Relaxed structures: Ca4In2O

Films of Ca4In2O with (001) faces were cut to different thicknesses. Each has the bulk's composition, and bare surfaces. Indices refer to the conventional cell of the ordered crystal (I41/amd). The in-plane lattice was held at the bulk's, and all atoms relaxed.

The (001) surface of Ca4In2O (I41/amd), 6.8 Å film, relaxed in r2SCAN:
7
Lattice="4.918 0 0 0 4.918 0 0 0 17.7588" pbc="T T F"
Ca 2.459 0 6.444
In 0 2.459 6.696
Ca 0 0 8.879
O 2.459 0 8.879
Ca 2.459 2.459 8.879
In 0 2.459 11.062
Ca 2.459 0 11.314

The (001) surface of Ca4In2O (I41/amd), 6.8 Å film, relaxed in PBEsol:
7
Lattice="4.872 0 0 0 4.872 0 0 0 17.7588" pbc="T T F"
Ca 2.436 0 6.467
In 0 2.436 6.717
Ca 0 0 8.879
O 2.436 0 8.879
Ca 2.436 2.436 8.879
In 0 2.436 11.042
Ca 2.436 0 11.292

The (001) surface of Ca4In2O (I41/amd), 20.5 Å film, relaxed in r2SCAN:
21
Lattice="4.918 0 0 0 4.918 0 0 0 31.458" pbc="T T F"
Ca 2.459 0 6.243
In 0 2.459 6.536
Ca 0 0 8.723
O 2.459 0 8.743
Ca 2.459 2.459 8.711
Ca 2.459 0 11.076
In 0 2.459 11.2
In 2.459 2.459 13.309
Ca 0 0 13.373
O 0 0 15.729
Ca 2.459 0 15.729
Ca 0 2.459 15.729
Ca 0 0 18.085
In 2.459 2.459 18.148
In 2.459 0 20.258
Ca 0 2.459 20.382
Ca 0 0 22.735
O 0 2.459 22.715
Ca 2.459 2.459 22.747
In 2.459 0 24.922
Ca 0 2.459 25.215

The (001) surface of Ca4In2O (I41/amd), 20.5 Å film, relaxed in PBEsol:
21
Lattice="4.872 0 0 0 4.872 0 0 0 31.458" pbc="T T F"
Ca 2.436 0 6.343
In 0 2.436 6.622
Ca 0 0 8.79
O 2.436 0 8.801
Ca 2.436 2.436 8.784
Ca 2.436 0 11.121
In 0 2.436 11.233
In 2.436 2.436 13.333
Ca 0 0 13.394
O 0 0 15.729
Ca 2.436 0 15.734
Ca 0 2.436 15.724
Ca 0 0 18.064
In 2.436 2.436 18.125
In 2.436 0 20.225
Ca 0 2.436 20.337
Ca 0 0 22.668
O 0 2.436 22.657
Ca 2.436 2.436 22.674
In 2.436 0 24.835
Ca 0 2.436 25.115
